Crystal record: Sc2Ir3Ga (P-3m1)

The starting structure is a guess, made by putting other elements into another crystal's structure, and relaxing or resizing it with learned potentials.

Our DFT code relaxed the cell in r2SCAN, with our DFT code's soft PAW datasets, plane waves to 500 eV, Gaussian smearing of 0.1 eV. That geometry also served for OFR2 (VASP). A copy was also relaxed with PBEsol (our DFT code) and the machine-learned potential PET-MAD-S 1.6.

Computing times, on virtual CPUs of a shared AMD EPYC server
Method | k-points | One run
r2SCAN (our DFT code) | 8×8×3 | 48 s on 1 CPU
r2SCAN (VASP) | 8×8×3 | not given
PBEsol (our DFT code) | 8×8×3 | 30 s on 1 CPU
OFR2 (VASP) | 8×8×3 | not given
r2SCAN+SOC (our DFT code) | 8×8×3 | 59 s on 2 CPUs
HSE06 (our DFT code) | 8×8×3 | 46 s on 8 CPUs
PET-MAD-S 1.6 | n/a | under 1 s on 1 CPU
One run is the wall time to compute the 12-atom cell from scratch, at fixed geometry with those k-points, plus any analysis of its bands, orbitals and charges, which differs between methods.

OFR2 is an orbital-free form of r2SCAN, made for metals, which takes the density's Laplacian in place of the kinetic energy density. The density of states is a broadened average over interpolated bands, and can be 20% or more from the value at the Fermi level itself.

The crystal is trigonal (P-3m1). Its primitive cell in extended XYZ format, in Å:
12
Lattice="2.2207 -3.8464 0 2.2207 3.8464 0 0 0 10.8994" pbc="T T T"
Sc 0 0 0
Sc 0 0 5.45
Sc 2.221 -1.282 1.899
Sc 2.221 1.282 9.001
Ga 2.221 -1.282 7.24
Ga 2.221 1.282 3.66
Ir 0 0 2.765
Ir 0 0 8.135
Ir 2.221 -1.282 4.567
Ir 2.221 1.282 6.333
Ir 2.221 -1.282 9.96
Ir 2.221 1.282 0.94

At 0 K, PBEsol finds no imaginary vibration at the zone centre.

Property | Method and value
Formation energy (eV/atom) | r2SCAN gives −0.953, PBEsol gives −0.851, PET-MAD-S 1.6 gives −0.975
Volume per atom (Å³) | r2SCAN gives 15.52, PBEsol gives 15.25, PET-MAD-S 1.6 gives 15.58
Bulk modulus (GPa) | PBEsol gives 203, PET-MAD-S 1.6 gives 188
Density of states within 0.4 eV of E_F (states/eV per atom) | r2SCAN gives 0.15, PBEsol gives 0.17, OFR2 gives 0.19
Shear modulus (GPa) | PBEsol gives 96, PET-MAD-S 1.6 gives 84
Debye temperature from elasticity (K) | PBEsol gives 358, PET-MAD-S 1.6 gives 338

It has no band gap in r2SCAN.